Relaxed structures from a DFT study of gaseous GeH3(NHtBu); name: (tert-butylamino)germane

They can include metastable forms and fragments. An ion may have rearranged or come apart. Learned potentials proposed many of the starting structures.

The neutral form of GeH3(NHtBu) (4 C, 1 Ge, 13 H and 1 N atoms, singlet), relaxed in ωB97X-D3(BJ):
19
pbc="F F F"
Ge -0.593 -2.266 -0.605
H -1.676 -3.215 -0.066
H 0.802 -2.809 -0.216
H -0.666 -2.189 -2.138
C 1.083 0.248 1.211
C -0.002 0.479 0.146
C 0.644 0.592 -1.238
C -0.768 1.771 0.462
N -0.978 -0.623 0.119
H 1.636 -0.683 1.01
H 1.808 1.078 1.234
H 0.629 0.166 2.212
H 1.243 -0.302 -1.478
H 1.321 1.459 -1.279
H -0.127 0.71 -2.015
H -1.536 1.956 -0.304
H -0.088 2.637 0.501
H -1.272 1.693 1.439
H -1.46 -0.702 1.006

The cation of GeH3(NHtBu) (4 C, 1 Ge, 13 H and 1 N atoms, charge +1, doublet), relaxed in ωB97X-D3(BJ):
19
pbc="F F F"
Ge -0.686 -2.357 -0.747
H -1.714 -3.219 -0.028
H 0.765 -2.793 -0.582
H -1.067 -1.908 -2.151
C 1.109 0.336 1.307
C 0.058 0.471 0.16
C 0.742 0.506 -1.205
C -0.825 1.708 0.404
N -0.763 -0.712 0.289
H 1.74 -0.553 1.166
H 1.745 1.233 1.267
H 0.628 0.293 2.295
H 1.387 -0.372 -1.364
H 1.383 1.396 -1.266
H 0.003 0.568 -2.018
H -1.595 1.801 -0.376
H -0.193 2.607 0.375
H -1.314 1.668 1.39
H -1.403 -0.672 1.086

The neutral form of GeH2(NHtBu) (4 C, 1 Ge, 12 H and 1 N atoms, doublet), relaxed in ωB97X-D3(BJ):
18
pbc="F F F"
Ge 1.931 0.554 -1.65
H 2.46 1.795 -0.883
H 3.123 -0.343 -2.075
C -0.436 -1.051 1.406
C -0.264 -0.134 0.186
C -0.177 1.323 0.644
C -1.453 -0.311 -0.772
N 0.997 -0.505 -0.474
H -1.375 -0.827 1.937
H 0.405 -0.924 2.104
H -0.468 -2.109 1.096
H 0.703 1.478 1.288
H -1.079 1.6 1.21
H -0.101 2.009 -0.215
H -2.405 -0.053 -0.28
H -1.521 -1.356 -1.118
H -1.331 0.334 -1.657
H 0.991 -1.48 -0.749

The cation of GeH2(NHtBu) (4 C, 1 Ge, 12 H and 1 N atoms, charge +1, singlet), relaxed in ωB97X-D3(BJ):
18
pbc="F F F"
Ge -0.884 2.322 -0.637
H -1.025 3.704 -0.027
H -1.335 1.967 -2.035
C -0.623 -1.112 1.204
C 0.142 -0.308 0.148
C 1.655 -0.488 0.308
C -0.309 -0.683 -1.26
N -0.159 1.137 0.39
H -0.326 -0.816 2.222
H -1.71 -0.971 1.1
H -0.401 -2.183 1.089
H 1.988 -0.182 1.312
H 2.206 0.102 -0.441
H 1.92 -1.547 0.176
H 0.228 -0.104 -2.029
H -1.396 -0.549 -1.391
H -0.09 -1.744 -1.443
H 0.118 1.453 1.314

The anion of GeH2(NHtBu) (4 C, 1 Ge, 12 H and 1 N atoms, charge -1, singlet), relaxed in ωB97X-D3(BJ):
18
pbc="F F F"
Ge 0.658 2.678 -0.444
H 2.067 2.394 0.284
H 1.133 1.923 -1.805
C -1.099 -0.942 1.179
C -0.219 -0.186 0.165
C 1.244 -0.587 0.381
C -0.65 -0.587 -1.262
N -0.361 1.249 0.404
H -0.788 -0.69 2.206
H -2.157 -0.647 1.063
H -1.035 -2.038 1.044
H 1.57 -0.287 1.39
H 1.892 -0.069 -0.342
H 1.375 -1.678 0.267
H -0.062 -0.015 -1.996
H -1.717 -0.348 -1.417
H -0.509 -1.668 -1.452
H -1.341 1.498 0.333
